Relaxed point defects in Sr2AlNbO6 (Fm-3m)

Each is one defect in a periodic cell, named by the atoms that it adds and removes. Nearby atoms may have rearranged, and its site needn't be the most stable one. Unless it was free, the lattice is the bulk crystal's, which may come from another functional.

One O vacancy (Al8Nb8O47Sr16), relaxed in HSE06:
79
Lattice="-7.7706 0 7.7706 0 -7.7706 7.7706 15.5412 15.5412 -15.5412" pbc="T T T"
Al 11.663 11.656 -11.656
O 13.576 11.656 -11.656
O 11.666 13.57 -11.657
Sr 9.715 9.712 -9.712
Sr 13.595 9.712 -9.712
O 11.666 11.655 -9.742
Sr 9.724 13.593 -9.719
O 9.735 7.771 -7.771
Al 11.647 7.771 -7.771
O 13.538 7.771 -7.771
O 11.642 9.686 -7.771
Al 7.779 11.657 -7.771
O 9.689 11.652 -7.771
Nb 11.657 11.653 -7.771
O 7.82 13.587 -7.771
O 11.642 7.771 -5.855
O 7.775 11.657 -5.857
Sr 5.833 5.825 -5.825
Sr 9.715 5.829 -5.829
Sr 13.595 5.829 -5.829
O 7.767 7.771 -5.798
Sr 5.833 9.716 -5.825
Sr 9.715 9.712 -5.829
Al 3.892 3.885 -3.885
O 5.806 3.885 -3.885
Nb 7.776 3.885 -3.885
O 9.748 3.885 -3.885
O 3.895 5.799 -3.885
O 7.775 5.857 -3.884
Nb 3.886 7.771 -3.882
O 5.868 7.771 -3.859
Al 7.779 7.771 -3.885
O 9.689 7.771 -3.889
Nb 11.657 7.771 -3.888
O 3.895 9.742 -3.885
O 7.775 9.684 -3.884
O 3.895 3.886 -1.971
O 7.82 7.771 -1.955
Sr 1.954 1.948 -1.948
Sr 5.833 1.946 -1.946
O 7.775 3.886 -1.913
Sr 1.945 5.829 -1.942
Sr 5.825 5.829 -1.941
O 3.872 7.771 -1.915
Nb 0.011 0 0
Al 3.89 0 0
O 5.798 0 0
Nb 7.768 0 0
O 3.888 1.914 0
O 0.049 1.955 0
O 7.767 1.972 0
Al 0.009 3.885 0
O 1.918 3.889 0
Nb 3.886 3.888 0
O 5.868 3.912 0
O 3.872 5.855 0
Sr 1.954 -1.948 1.948
O 3.888 0 1.914
Sr 1.954 1.948 1.948
O 0.004 3.884 1.913
O 0.049 0 1.955
O 3.895 3.886 1.971
Nb 0.005 -3.885 3.885
O 1.978 -3.885 3.885
O 0.004 -1.913 3.884
O -1.903 0 3.859
Al 0.009 0 3.885
O 1.918 0 3.889
O 0.004 1.913 3.884
O -3.875 1.971 3.885
Sr -1.938 -1.946 5.825
O -0.004 0 5.798
O 0.004 -3.886 5.857
O -3.883 0 5.857
O -1.903 -3.912 7.771
O -0.004 -1.972 7.771
O -3.883 -1.914 7.771
Sr -1.946 -5.829 9.712
O -3.875 -3.886 9.742
